Relaxed structures from a DFT study of interstitial H near the interface of pseudomorphic Al0.25Ga0.75N on GaN(0001)

They can include metastable forms and reference structures, such as a clean host or a free molecule. Learned potentials proposed many of the starting structures, and made any amorphous part.

A periodic cell (Al20Ga140HN160, net moment 1 μB), relaxed in r2SCAN:
321
Lattice="12.7344 0 0 0 11.0283 0 0 0 25.7721" pbc="T T T"
N 0 1.841 0.706
N 3.183 1.835 0.661
N 6.359 1.83 0.736
N 9.548 1.841 0.668
N 1.599 4.591 0.702
N 4.794 4.585 0.695
N 7.965 4.607 0.735
N 11.148 4.595 0.706
N 3.191 7.347 0.703
N 0.005 7.351 0.659
N 6.372 7.354 0.662
N 9.555 7.358 0.708
N 1.595 10.106 0.705
N 4.772 10.106 0.708
N 7.962 10.11 0.707
N 11.143 10.111 0.706
Ga 1.592 0.918 1.34
Ga 11.14 0.922 1.342
Ga 3.182 3.661 1.344
Ga 1.589 6.434 1.338
Ga 4.788 6.442 1.345
Ga 11.153 6.438 1.341
Ga 0.001 9.183 1.338
Ga 6.368 9.188 1.344
Ga 4.752 0.91 1.364
Ga 7.975 0.915 1.356
Ga 0.005 3.675 1.351
Ga 6.377 3.672 1.362
Ga 9.566 3.668 1.355
Ga 7.959 6.459 1.364
Ga 3.181 9.185 1.353
Ga 9.556 9.195 1.355
N 1.595 0.92 3.291
N 4.772 0.918 3.304
N 7.963 0.92 3.299
N 11.142 0.921 3.292
N 0.003 3.677 3.297
N 3.189 3.674 3.289
N 6.371 3.676 3.3
N 9.554 3.675 3.299
N 1.593 6.433 3.288
N 4.781 6.431 3.29
N 7.96 6.439 3.304
N 11.146 6.435 3.291
N 0.001 9.188 3.29
N 3.185 9.188 3.299
N 6.368 9.189 3.293
N 9.552 9.192 3.3
Ga 0.001 1.838 3.936
Ga 3.181 1.838 3.944
Ga 6.368 1.836 3.941
Ga 9.554 1.838 3.945
Ga 1.595 4.596 3.935
Ga 4.777 4.595 3.94
Ga 7.964 4.597 3.941
Ga 11.147 4.598 3.938
Ga 3.184 7.35 3.935
Ga 0.003 7.353 3.937
Ga 6.367 7.355 3.945
Ga 9.557 7.355 3.941
Ga 1.591 10.109 3.935
Ga 4.776 10.105 3.942
Ga 7.96 10.108 3.941
Ga 11.146 10.111 3.936
N 0 1.839 5.887
N 3.183 1.84 5.891
N 6.367 1.839 5.89
N 9.551 1.839 5.892
N 1.593 4.596 5.886
N 4.776 4.596 5.888
N 7.96 4.596 5.89
N 11.144 4.597 5.888
N 0.001 7.353 5.887
N 3.185 7.352 5.886
N 6.367 7.353 5.892
N 9.552 7.354 5.89
N 1.592 10.11 5.886
N 4.776 10.109 5.89
N 7.959 10.11 5.89
N 11.143 10.111 5.887
Ga 1.591 0.919 6.528
Ga 4.775 0.919 6.529
Ga 7.959 0.92 6.53
Ga 11.144 0.92 6.529
Ga 0.001 3.677 6.527
Ga 3.184 3.678 6.529
Ga 6.368 3.677 6.53
Ga 9.552 3.678 6.529
Ga 1.592 6.434 6.527
Ga 4.775 6.434 6.53
Ga 7.96 6.435 6.529
Ga 11.144 6.434 6.529
Ga 0 9.191 6.527
Ga 3.183 9.19 6.528
Ga 6.367 9.192 6.531
Ga 9.552 9.192 6.529
N 1.591 0.92 8.48
N 4.775 0.92 8.481
N 7.958 0.92 8.481
N 11.143 0.92 8.48
N 0 3.678 8.482
N 3.183 3.678 8.48
N 6.367 3.678 8.484
N 9.551 3.678 8.481
N 1.592 6.434 8.479
N 4.775 6.434 8.481
N 7.959 6.435 8.481
N 11.143 6.435 8.48
N 0 9.192 8.479
N 3.183 9.191 8.482
N 6.367 9.192 8.482
N 9.551 9.192 8.483
Ga 0 1.838 9.117
Ga 3.183 1.84 9.115
Ga 6.367 1.838 9.119
Ga 9.551 1.84 9.116
Ga 1.592 4.598 9.117
Ga 4.774 4.597 9.119
Ga 7.96 4.598 9.119
Ga 11.142 4.597 9.118
Ga 0 7.354 9.115
Ga 3.183 7.352 9.118
Ga 6.367 7.353 9.116
Ga 9.551 7.353 9.118
Ga 1.59 10.111 9.117
Ga 4.776 10.111 9.118
Ga 7.958 10.112 9.119
Ga 11.144 10.112 9.118
N 3.182 1.84 11.068
N 6.365 1.838 11.074
N 9.549 1.84 11.068
N 12.733 1.838 11.073
N 1.592 4.599 11.073
N 4.771 4.598 11.074
N 7.96 4.599 11.074
N 11.139 4.599 11.073
N 3.182 7.352 11.073
N 6.366 7.354 11.069
N 9.549 7.352 11.073
N 12.733 7.355 11.067
N 1.588 10.113 11.072
N 4.776 10.113 11.073
N 7.955 10.113 11.074
N 11.143 10.113 11.073
Ga 1.591 0.922 11.708
Ga 4.772 0.922 11.709
Ga 7.959 0.922 11.709
Ga 11.139 0.922 11.709
Ga 3.182 3.676 11.709
Ga 6.365 3.678 11.699
Ga 9.549 3.677 11.709
Ga 12.732 3.678 11.697
Ga 1.588 6.436 11.708
Ga 4.775 6.436 11.709
Ga 7.956 6.436 11.709
Ga 11.143 6.436 11.708
Ga 3.181 9.193 11.697
Ga 6.365 9.191 11.708
Ga 9.549 9.193 11.698
Ga 12.732 9.191 11.709
N 6.365 3.679 13.648
N 12.731 3.679 13.646
N 3.18 9.193 13.645
N 9.549 9.193 13.646
N 1.62 0.94 13.669
N 4.742 0.94 13.67
N 7.987 0.94 13.671
N 11.109 0.94 13.67
N 3.181 3.643 13.67
N 9.548 3.643 13.671
N 1.558 6.454 13.669
N 4.804 6.454 13.67
N 7.926 6.454 13.671
N 11.171 6.454 13.669
N 6.365 9.157 13.669
N 12.732 9.157 13.67
Al 3.18 1.84 14.268
Ga 6.365 1.841 14.282
Al 9.549 1.841 14.269
Ga 12.731 1.841 14.281
Ga 1.588 4.598 14.28
Ga 4.773 4.598 14.281
Ga 7.956 4.598 14.282
Ga 11.141 4.598 14.281
Ga 3.18 7.356 14.28
Al 6.365 7.356 14.268
Ga 9.549 7.356 14.281
Al 12.732 7.355 14.269
Ga 1.589 10.112 14.281
Ga 4.772 10.111 14.28
Ga 7.957 10.112 14.28
Ga 11.14 10.112 14.282
N 3.178 1.84 16.163
N 9.548 1.841 16.164
N 6.363 1.877 16.242
N 12.73 1.877 16.24
N 1.556 4.581 16.239
N 4.802 4.581 16.242
N 7.925 4.581 16.242
N 11.17 4.581 16.24
N 3.179 7.392 16.239
N 6.364 7.357 16.163
N 9.549 7.392 16.239
N 12.731 7.356 16.164
N 1.619 10.095 16.24
N 4.74 10.094 16.239
N 7.987 10.095 16.24
N 11.108 10.095 16.241
Ga 1.592 0.925 16.838
Ga 4.763 0.924 16.834
Ga 7.963 0.925 16.836
Ga 11.133 0.926 16.84
Ga 3.176 3.671 16.833
Al 6.363 3.68 16.834
Ga 9.549 3.672 16.836
Al 12.73 3.679 16.835
Ga 1.581 6.44 16.837
Ga 4.777 6.443 16.833
Ga 7.951 6.443 16.834
Ga 11.146 6.44 16.838
Al 3.179 9.194 16.834
Ga 6.364 9.188 16.837
Al 9.548 9.194 16.835
Ga 12.73 9.187 16.839
N 6.362 3.681 18.733
N 12.729 3.679 18.729
N 3.178 9.194 18.728
N 9.548 9.195 18.729
N 1.618 0.941 18.798
N 4.734 0.939 18.795
N 7.99 0.941 18.797
N 11.104 0.943 18.8
N 3.174 3.639 18.795
N 9.549 3.641 18.798
N 1.554 6.456 18.798
N 4.804 6.461 18.794
N 7.923 6.461 18.795
N 11.173 6.456 18.799
N 6.363 9.157 18.798
N 12.73 9.156 18.799
Al 3.176 1.839 19.393
Ga 6.361 1.838 19.38
Al 9.547 1.842 19.399
Ga 12.729 1.848 19.398
Ga 1.578 4.596 19.395
Ga 4.765 4.602 19.373
Ga 7.957 4.603 19.38
Ga 11.146 4.597 19.397
Ga 3.177 7.364 19.395
Al 6.364 7.358 19.393
Ga 9.55 7.365 19.397
Al 12.731 7.357 19.398
Ga 1.592 10.11 19.398
Ga 4.764 10.107 19.395
Ga 7.962 10.108 19.396
Ga 11.134 10.111 19.399
N 3.177 1.839 21.287
N 9.541 1.845 21.294
N 6.355 1.879 21.346
N 4.782 4.592 21.344
N 7.92 4.587 21.347
N 6.365 7.357 21.287
N 12.732 7.356 21.289
N 12.728 1.879 21.36
N 1.552 4.579 21.359
N 11.171 4.582 21.361
N 3.179 7.394 21.358
N 9.55 7.397 21.359
N 1.62 10.093 21.36
N 4.737 10.092 21.358
N 7.987 10.095 21.36
N 11.107 10.097 21.36
Al 6.335 3.696 21.841
Ga 3.169 3.667 21.946
Ga 4.777 6.45 21.947
Ga 1.589 0.923 21.961
Ga 4.758 0.921 21.951
Ga 7.957 0.921 21.953
Ga 11.131 0.927 21.963
Ga 9.551 3.679 21.953
Al 12.73 3.677 21.96
Ga 1.58 6.44 21.959
Ga 7.953 6.448 21.952
Ga 11.148 6.444 21.962
Al 3.176 9.193 21.959
Ga 6.362 9.188 21.96
Al 9.55 9.197 21.96
Ga 12.73 9.187 21.962
H 7.36 3.101 23.539
N 6.493 3.606 23.791
N 1.62 0.939 23.919
N 4.713 0.917 23.916
N 11.099 0.948 23.922
N 7.976 0.951 23.926
N 3.206 3.627 23.912
N 9.539 3.649 23.926
N 0.005 3.674 23.855
N 1.561 6.448 23.919
N 4.83 6.438 23.912
N 7.934 6.49 23.916
N 11.18 6.456 23.921
N 3.178 9.179 23.854
N 6.364 9.154 23.92
N 9.554 9.205 23.854
N 12.732 9.151 23.92
Al 3.169 1.826 24.541
Al 9.551 1.841 24.549
Ga 12.73 1.841 24.53
Ga 1.583 4.593 24.527
Ga 11.162 4.598 24.529
Al 0.004 7.355 24.536
Ga 3.177 7.355 24.528
Al 6.373 7.366 24.541
Ga 9.573 7.385 24.531
Ga 1.591 10.105 24.528
Ga 4.756 10.082 24.532
Ga 7.967 10.101 24.53
Ga 11.143 10.116 24.529
Ga 6.31 1.71 24.603
Ga 4.709 4.633 24.555
Ga 8.046 4.71 24.602

A periodic cell (Al20Ga140HN160, charge +1), relaxed in r2SCAN:
321
Lattice="12.7344 0 0 0 11.0283 0 0 0 25.7721" pbc="T T T"
N 9.521 1.824 0.64
N 3.175 1.838 0.664
N 12.719 1.836 0.704
N 6.353 1.853 0.745
N 1.581 4.592 0.708
N 4.768 4.598 0.712
N 7.948 4.596 0.712
N 11.131 4.584 0.705
N 12.728 7.348 0.664
N 3.178 7.356 0.71
N 6.363 7.354 0.665
N 9.549 7.35 0.712
N 1.589 10.108 0.709
N 4.772 10.111 0.72
N 7.964 10.095 0.745
N 11.137 10.104 0.71
Ga 1.584 0.921 1.34
Ga 11.126 0.917 1.337
Ga 3.173 3.672 1.343
Ga 9.539 3.666 1.338
Ga 1.581 6.434 1.341
Ga 4.771 6.441 1.346
Ga 7.95 6.439 1.347
Ga 11.146 6.427 1.342
Ga 0 9.179 1.343
Ga 4.747 0.919 1.362
Ga 7.952 0.919 1.355
Ga 6.357 3.701 1.381
Ga 12.726 3.672 1.35
Ga 3.175 9.189 1.357
Ga 6.351 9.175 1.363
Ga 9.568 9.175 1.381
N 1.585 0.92 3.291
N 4.765 0.92 3.304
N 7.951 0.918 3.296
N 11.129 0.92 3.287
N 3.177 3.674 3.293
N 6.36 3.68 3.315
N 9.542 3.669 3.288
N 12.728 3.674 3.297
N 1.585 6.434 3.292
N 4.772 6.436 3.295
N 7.952 6.434 3.296
N 11.139 6.43 3.292
N 3.178 9.191 3.303
N 6.361 9.187 3.304
N 9.549 9.187 3.315
N 12.729 9.187 3.293
Ga 3.172 1.84 3.944
Ga 6.359 1.838 3.945
Ga 9.544 1.837 3.944
Ga 12.726 1.837 3.934
Ga 1.585 4.596 3.936
Ga 4.764 4.599 3.944
Ga 7.957 4.596 3.943
Ga 11.136 4.592 3.935
Ga 6.362 7.349 3.948
Ga 9.548 7.345 3.944
Ga 3.177 7.352 3.938
Ga 12.73 7.35 3.94
Ga 1.585 10.11 3.937
Ga 4.768 10.108 3.946
Ga 7.954 10.107 3.945
Ga 11.143 10.111 3.942
N 3.178 1.839 5.892
N 6.363 1.838 5.892
N 9.546 1.838 5.89
N 12.729 1.837 5.885
N 1.587 4.595 5.886
N 4.769 4.596 5.892
N 7.956 4.596 5.891
N 11.137 4.594 5.886
N 3.179 7.353 5.889
N 6.364 7.352 5.894
N 9.547 7.351 5.892
N 12.73 7.352 5.889
N 1.587 10.11 5.888
N 4.771 10.11 5.893
N 7.955 10.11 5.892
N 11.14 10.111 5.89
Ga 1.585 0.919 6.529
Ga 4.77 0.92 6.532
Ga 7.954 0.919 6.533
Ga 11.139 0.92 6.531
Ga 3.177 3.677 6.531
Ga 6.362 3.678 6.532
Ga 9.547 3.676 6.531
Ga 12.73 3.676 6.527
Ga 1.588 6.433 6.529
Ga 4.77 6.434 6.533
Ga 7.956 6.433 6.534
Ga 11.139 6.432 6.53
Ga 3.178 9.19 6.531
Ga 6.363 9.191 6.533
Ga 9.548 9.19 6.531
Ga 12.731 9.19 6.53
N 1.588 0.92 8.48
N 4.772 0.92 8.482
N 7.956 0.92 8.483
N 11.14 0.92 8.481
N 3.18 3.678 8.481
N 6.364 3.678 8.484
N 9.548 3.677 8.481
N 12.731 3.677 8.481
N 1.589 6.434 8.48
N 4.772 6.435 8.482
N 7.956 6.434 8.483
N 11.14 6.434 8.48
N 3.18 9.192 8.484
N 6.364 9.192 8.483
N 9.548 9.191 8.484
N 12.732 9.191 8.48
Ga 3.18 1.84 9.118
Ga 6.364 1.838 9.121
Ga 9.548 1.839 9.119
Ga 12.732 1.838 9.12
Ga 1.59 4.597 9.119
Ga 4.771 4.597 9.12
Ga 7.958 4.597 9.121
Ga 11.139 4.597 9.12
Ga 3.18 7.352 9.12
Ga 6.364 7.354 9.119
Ga 9.549 7.352 9.12
Ga 12.732 7.353 9.117
Ga 1.588 10.111 9.12
Ga 4.774 10.111 9.121
Ga 7.956 10.111 9.121
Ga 11.142 10.111 9.12
N -0.001 1.838 11.074
N 3.183 1.84 11.069
N 6.366 1.838 11.075
N 9.55 1.84 11.07
N 1.593 4.599 11.073
N 4.772 4.599 11.075
N 7.96 4.598 11.075
N 11.139 4.598 11.074
N 0 7.354 11.068
N 3.183 7.352 11.074
N 6.366 7.355 11.07
N 9.55 7.352 11.074
N 1.589 10.113 11.074
N 4.777 10.113 11.075
N 7.956 10.113 11.075
N 11.144 10.113 11.074
Ga 1.593 0.922 11.711
Ga 4.773 0.922 11.712
Ga 7.96 0.922 11.713
Ga 11.14 0.922 11.711
Ga -0.001 3.679 11.7
Ga 3.182 3.677 11.711
Ga 6.366 3.678 11.701
Ga 9.55 3.677 11.712
Ga 1.589 6.436 11.711
Ga 4.776 6.437 11.712
Ga 7.957 6.437 11.711
Ga 11.144 6.437 11.71
Ga 0 9.191 11.711
Ga 3.183 9.193 11.7
Ga 6.366 9.191 11.712
Ga 9.55 9.193 11.7
N 0.001 3.68 13.647
N 6.367 3.679 13.649
N 3.184 9.193 13.648
N 9.551 9.194 13.649
N 1.624 0.94 13.671
N 4.745 0.94 13.673
N 7.991 0.94 13.674
N 11.113 0.94 13.672
N 3.184 3.644 13.671
N 9.552 3.644 13.672
N 1.562 6.454 13.671
N 4.807 6.455 13.672
N 7.929 6.455 13.671
N 11.175 6.455 13.671
N 0.002 9.157 13.671
N 6.368 9.158 13.673
Ga 0.002 1.842 14.282
Al 3.184 1.842 14.272
Ga 6.368 1.842 14.285
Al 9.552 1.841 14.272
Ga 1.593 4.599 14.284
Ga 4.775 4.599 14.284
Ga 7.959 4.599 14.282
Ga 11.145 4.599 14.282
Al 0.002 7.356 14.271
Ga 3.184 7.356 14.285
Al 6.368 7.355 14.272
Ga 9.552 7.355 14.283
Ga 1.593 10.113 14.284
Ga 4.775 10.112 14.284
Ga 7.96 10.112 14.284
Ga 11.144 10.112 14.282
N 3.186 1.843 16.168
N 9.554 1.842 16.17
N 0.005 1.879 16.241
N 6.37 1.878 16.247
N 1.563 4.582 16.243
N 4.807 4.582 16.243
N 7.929 4.583 16.241
N 11.178 4.582 16.241
N 0.003 7.356 16.167
N 3.186 7.393 16.244
N 6.369 7.356 16.168
N 9.553 7.391 16.242
N 1.626 10.096 16.243
N 4.746 10.095 16.244
N 7.992 10.096 16.247
N 11.116 10.094 16.241
Ga 1.601 0.926 16.841
Ga 4.769 0.926 16.839
Ga 7.968 0.927 16.839
Ga 11.144 0.924 16.834
Al 0.003 3.681 16.837
Ga 3.185 3.674 16.842
Al 6.368 3.684 16.834
Ga 9.554 3.679 16.834
Ga 1.588 6.44 16.842
Ga 4.782 6.441 16.842
Ga 7.955 6.442 16.84
Ga 11.152 6.441 16.84
Ga 0.004 9.187 16.841
Al 3.186 9.194 16.839
Ga 6.367 9.186 16.838
Al 9.556 9.192 16.834
N 0.004 3.68 18.733
N 6.368 3.687 18.731
N 3.188 9.196 18.735
N 9.559 9.191 18.73
N 1.63 0.942 18.803
N 4.743 0.942 18.803
N 7.998 0.945 18.812
N 11.121 0.94 18.795
N 3.186 3.643 18.804
N 9.555 3.651 18.795
N 1.562 6.457 18.803
N 4.811 6.458 18.804
N 7.929 6.458 18.802
N 11.181 6.457 18.801
N 0.006 9.156 18.802
N 6.369 9.156 18.803
Ga 0.008 1.849 19.398
Al 3.185 1.844 19.401
Ga 6.36 1.858 19.38
Al 9.573 1.853 19.369
Ga 1.589 4.598 19.402
Ga 4.779 4.6 19.4
Ga 7.956 4.6 19.396
Ga 11.155 4.599 19.398
Al 0.005 7.356 19.401
Ga 3.185 7.364 19.402
Al 6.369 7.355 19.4
Ga 9.556 7.359 19.399
Ga 1.602 10.11 19.402
Ga 4.772 10.111 19.402
Ga 7.971 10.098 19.38
Ga 11.145 10.108 19.396
N 3.189 1.844 21.297
N 9.588 1.861 21.269
N 0.003 7.356 21.294
N 6.372 7.359 21.296
N 0.007 1.879 21.362
N 6.375 1.887 21.358
N 1.56 4.58 21.365
N 4.809 4.583 21.364
N 7.927 4.582 21.362
N 11.179 4.581 21.362
N 3.186 7.398 21.365
N 9.555 7.393 21.363
N 1.631 10.095 21.365
N 4.752 10.099 21.371
N 8.003 10.096 21.357
N 11.115 10.092 21.362
Ga 8.008 0.95 21.789
Ga 1.602 0.924 21.964
Ga 4.768 0.933 21.959
Ga 11.155 0.919 21.956
Al 0.003 3.679 21.964
Ga 3.182 3.677 21.966
Al 6.366 3.691 21.96
Ga 9.555 3.688 21.956
Ga 1.588 6.441 21.966
Ga 4.78 6.445 21.962
Ga 7.957 6.443 21.963
Ga 11.155 6.44 21.962
Ga 0.008 9.183 21.963
Al 3.188 9.196 21.968
Ga 6.373 9.184 21.958
Al 9.563 9.188 21.959
H 7.063 0.402 23.578
N 1.615 0.938 23.923
N 7.907 0.893 23.888
N 11.076 0.929 23.916
N 4.75 0.952 23.931
N 3.178 3.639 23.926
N 9.524 3.615 23.917
N 6.353 3.715 23.86
N 12.726 3.669 23.859
N 11.181 6.436 23.922
N 1.557 6.454 23.924
N 4.804 6.471 23.922
N 7.925 6.46 23.925
N 0.004 9.146 23.923
N 3.191 9.201 23.864
N 6.383 9.164 23.93
N 9.578 9.165 23.86
Al 3.163 1.843 24.54
Al 9.549 1.838 24.533
Ga 12.722 1.84 24.528
Ga 1.578 4.594 24.53
Ga 4.751 4.626 24.534
Ga 7.951 4.609 24.537
Ga 11.142 4.578 24.528
Al 0.001 7.346 24.539
Al 6.361 7.349 24.541
Ga 9.568 7.325 24.535
Ga 3.175 7.366 24.532
Ga 1.596 10.107 24.532
Ga 4.768 10.11 24.548
Ga 11.156 10.099 24.536
Ga 6.253 1.973 24.619
Ga 8.021 9.951 24.619

A periodic cell (Al20Ga140HN160, charge +1), relaxed in r2SCAN:
321
Lattice="12.7344 0 0 0 11.0283 0 0 0 25.7721" pbc="T T T"
N 3.182 1.838 0.671
N 6.364 1.84 0.723
N 9.543 1.835 0.653
N 12.731 1.841 0.713
N 1.59 4.595 0.712
N 4.777 4.593 0.714
N 7.957 4.593 0.712
N 11.143 4.594 0.712
N -0.001 7.353 0.668
N 3.183 7.354 0.713
N 6.367 7.351 0.67
N 9.55 7.354 0.713
N 1.592 10.109 0.713
N 4.773 10.108 0.715
N 7.958 10.106 0.723
N 11.139 10.11 0.712
Ga 1.594 0.922 1.347
Ga 11.135 0.922 1.343
Ga 3.182 3.671 1.347
Ga 9.55 3.67 1.343
Ga 1.586 6.437 1.345
Ga 4.778 6.436 1.347
Ga 7.954 6.436 1.347
Ga 11.148 6.437 1.345
Ga 0 9.184 1.345
Ga 4.763 0.919 1.353
Ga 7.962 0.922 1.351
Ga 0.001 3.678 1.357
Ga 6.366 3.682 1.363
Ga 3.18 9.189 1.358
Ga 6.361 9.18 1.353
Ga 9.555 9.187 1.363
N 1.592 0.92 3.296
N 4.772 0.92 3.299
N 7.96 0.92 3.297
N 11.138 0.921 3.292
N -0.001 3.677 3.303
N 3.183 3.674 3.297
N 6.366 3.676 3.305
N 9.55 3.672 3.292
N 1.589 6.435 3.295
N 4.776 6.434 3.297
N 7.957 6.434 3.296
N 11.143 6.434 3.295
N 3.182 9.191 3.304
N 6.365 9.188 3.299
N 9.55 9.19 3.305
N 12.733 9.189 3.295
Ga 3.181 1.839 3.943
Ga 6.366 1.838 3.941
Ga 9.55 1.839 3.943
Ga 12.732 1.838 3.938
Ga 1.592 4.597 3.938
Ga 4.773 4.596 3.94
Ga 7.96 4.596 3.939
Ga 11.141 4.596 3.937
Ga -0.001 7.353 3.941
Ga 3.182 7.351 3.939
Ga 6.366 7.351 3.943
Ga 9.55 7.35 3.94
Ga 1.59 10.11 3.939
Ga 4.774 10.109 3.942
Ga 7.957 10.109 3.941
Ga 11.143 10.111 3.939
N 3.183 1.839 5.892
N 6.367 1.838 5.891
N 9.55 1.839 5.892
N 12.733 1.838 5.889
N 1.591 4.596 5.89
N 4.775 4.596 5.891
N 7.959 4.596 5.89
N 11.141 4.596 5.889
N -0.001 7.353 5.891
N 3.183 7.352 5.89
N 6.367 7.352 5.893
N 9.55 7.352 5.89
N 1.591 10.11 5.89
N 4.775 10.11 5.892
N 7.958 10.11 5.891
N 11.142 10.111 5.889
Ga 1.59 0.919 6.529
Ga 4.775 0.919 6.53
Ga 7.958 0.919 6.531
Ga 11.142 0.919 6.53
Ga -0.001 3.677 6.528
Ga 3.183 3.677 6.53
Ga 6.367 3.677 6.53
Ga 9.55 3.677 6.53
Ga 1.591 6.434 6.529
Ga 4.774 6.434 6.53
Ga 7.959 6.433 6.53
Ga 11.142 6.433 6.529
Ga -0.001 9.191 6.529
Ga 3.182 9.191 6.53
Ga 6.367 9.191 6.53
Ga 9.55 9.191 6.53
N 1.591 0.92 8.482
N 4.776 0.92 8.482
N 7.959 0.92 8.483
N 11.142 0.92 8.482
N -0.001 3.677 8.483
N 3.183 3.677 8.482
N 6.367 3.677 8.484
N 9.55 3.677 8.482
N 1.591 6.434 8.481
N 4.775 6.434 8.482
N 7.959 6.434 8.482
N 11.142 6.434 8.482
N -0.001 9.191 8.481
N 3.183 9.191 8.484
N 6.367 9.191 8.483
N 9.55 9.191 8.484
Ga -0.001 1.838 9.119
Ga 3.183 1.839 9.116
Ga 6.367 1.838 9.12
Ga 9.55 1.839 9.118
Ga 1.593 4.597 9.118
Ga 4.774 4.596 9.119
Ga 7.96 4.596 9.12
Ga 11.141 4.597 9.119
Ga 0 7.353 9.116
Ga 3.183 7.352 9.118
Ga 6.367 7.353 9.117
Ga 9.551 7.352 9.119
Ga 1.59 10.111 9.118
Ga 4.776 10.111 9.119
Ga 7.958 10.111 9.12
Ga 11.143 10.111 9.119
N 0 1.837 11.075
N 3.184 1.839 11.069
N 6.368 1.836 11.076
N 9.551 1.839 11.071
N 1.594 4.598 11.074
N 4.774 4.597 11.075
N 7.962 4.597 11.076
N 11.14 4.598 11.075
N 0 7.354 11.069
N 3.184 7.35 11.074
N 6.368 7.353 11.07
N 9.551 7.351 11.075
N 1.589 10.112 11.074
N 4.778 10.112 11.075
N 7.957 10.112 11.076
N 11.145 10.112 11.075
Ga 1.593 0.921 11.709
Ga 4.774 0.921 11.71
Ga 7.961 0.921 11.713
Ga 11.141 0.921 11.711
Ga 0 3.678 11.699
Ga 3.184 3.676 11.709
Ga 6.368 3.677 11.7
Ga 9.551 3.675 11.712
Ga 1.59 6.435 11.709
Ga 4.777 6.435 11.71
Ga 7.958 6.435 11.711
Ga 11.144 6.436 11.71
Ga 0 9.19 11.709
Ga 3.184 9.191 11.698
Ga 6.368 9.19 11.711
Ga 9.551 9.192 11.7
N 0.001 3.678 13.648
N 3.184 9.191 13.646
N 1.623 0.939 13.671
N 4.746 0.938 13.673
N 7.991 0.938 13.677
N 11.111 0.939 13.674
N 3.184 3.642 13.671
N 9.552 3.641 13.675
N 6.368 3.676 13.651
N 1.561 6.453 13.67
N 4.807 6.452 13.672
N 7.929 6.452 13.673
N 11.174 6.453 13.672
N -0.001 9.157 13.671
N 6.368 9.156 13.674
N 9.55 9.193 13.651
Ga 0.001 1.841 14.282
Al 3.184 1.84 14.269
Ga 6.368 1.839 14.285
Al 9.552 1.84 14.274
Ga 1.593 4.597 14.28
Ga 4.776 4.596 14.282
Ga 7.96 4.596 14.284
Ga 11.144 4.598 14.282
Al 0.001 7.354 14.269
Ga 3.184 7.354 14.281
Al 6.368 7.352 14.271
Ga 9.551 7.354 14.282
Ga 1.592 10.11 14.28
Ga 4.774 10.11 14.281
Ga 7.959 10.111 14.285
Ga 11.143 10.111 14.283
N 3.185 1.84 16.166
N 9.552 1.84 16.176
N 0.002 1.877 16.243
N 1.563 4.58 16.24
N 4.809 4.577 16.242
N 7.93 4.579 16.246
N 11.176 4.582 16.244
N 0.002 7.356 16.166
N 3.185 7.389 16.241
N 6.368 7.351 16.168
N 9.551 7.391 16.244
N 1.624 10.092 16.24
N 4.743 10.091 16.242
N 11.112 10.094 16.246
N 6.369 1.874 16.25
N 7.989 10.094 16.251
Ga 1.599 0.923 16.834
Ga 4.766 0.921 16.835
Ga 7.966 0.924 16.841
Ga 11.142 0.924 16.839
Al 0.004 3.68 16.834
Ga 3.185 3.672 16.837
Al 6.368 3.679 16.837
Ga 9.555 3.676 16.839
Ga 1.587 6.439 16.839
Ga 4.78 6.436 16.838
Ga 7.955 6.439 16.839
Ga 11.151 6.443 16.837
Ga 0.002 9.186 16.839
Al 3.182 9.19 16.835
Ga 6.362 9.181 16.836
Al 9.553 9.192 16.838
N 0.007 3.682 18.73
N 6.371 3.675 18.738
N 3.181 9.189 18.732
N 9.55 9.194 18.738
N 1.627 0.938 18.794
N 4.738 0.934 18.8
N 7.993 0.939 18.824
N 11.113 0.945 18.807
N 3.186 3.64 18.799
N 9.559 3.644 18.807
N 4.806 6.448 18.799
N 1.56 6.456 18.8
N 7.929 6.452 18.803
N 11.179 6.463 18.798
N 6.361 9.147 18.801
N 0 9.159 18.801
Al 3.179 1.842 19.39
Ga 6.356 1.844 19.379
Al 9.555 1.844 19.371
Ga 0.013 1.853 19.391
Ga 1.593 4.599 19.401
Ga 4.78 4.591 19.402
Ga 7.958 4.594 19.399
Ga 11.163 4.607 19.392
Al 6.364 7.342 19.392
Al 0.006 7.36 19.398
Ga 3.184 7.358 19.401
Ga 9.554 7.359 19.403
Ga 1.598 10.109 19.4
Ga 4.763 10.102 19.397
Ga 7.957 10.095 19.379
Ga 11.141 10.11 19.399
N 3.169 1.85 21.283
N 9.739 1.952 21.275
N 6.358 7.318 21.285
N 0.014 7.37 21.29
N 0.046 1.895 21.354
N 6.314 1.875 21.355
N 1.573 4.588 21.362
N 4.816 4.564 21.364
N 7.936 4.574 21.364
N 11.22 4.625 21.354
N 3.188 7.389 21.363
N 9.553 7.398 21.366
N 7.96 10.033 21.354
N 1.628 10.097 21.363
N 4.737 10.086 21.366
N 11.111 10.099 21.365
Ga 1.611 0.924 21.972
Ga 4.687 0.917 21.974
Ga 11.258 0.906 21.978
H 9.124 1.629 22.013
Al 0.023 3.694 21.97
Ga 3.185 3.676 21.972
Al 6.373 3.683 21.98
Ga 9.605 3.798 21.977
Ga 1.59 6.443 21.971
Ga 4.769 6.417 21.972
Ga 7.955 6.441 21.972
Ga 11.17 6.472 21.971
Ga 6.315 9.105 21.974
Ga 0.011 9.185 21.971
Al 3.174 9.183 21.972
Al 9.559 9.19 21.98
Ga 7.549 0.675 22.079
N 1.626 0.94 23.927
N 4.735 0.938 23.927
N 7.972 0.925 23.916
N 11.109 0.941 23.917
N 3.184 3.635 23.927
N 9.554 3.639 23.915
N 0.002 3.679 23.861
N 6.369 3.675 23.867
N 1.557 6.456 23.926
N 4.808 6.451 23.926
N 7.924 6.453 23.925
N 11.18 6.458 23.926
N 6.362 9.144 23.926
N -0.001 9.153 23.926
N 3.181 9.19 23.863
N 9.55 9.192 23.867
Al 9.557 1.843 24.538
Ga 0.005 1.851 24.542
Ga 1.59 4.597 24.537
Ga 4.774 4.595 24.54
Ga 7.956 4.596 24.54
Ga 11.157 4.599 24.541
Al 0.003 7.355 24.546
Ga 3.182 7.356 24.537
Ga 9.554 7.352 24.538
Ga 1.595 10.108 24.538
Ga 4.763 10.102 24.543
Ga 11.142 10.106 24.54
Al 3.175 1.842 24.552
Ga 6.338 1.863 24.566
Al 6.363 7.342 24.55
Ga 7.966 10.07 24.566
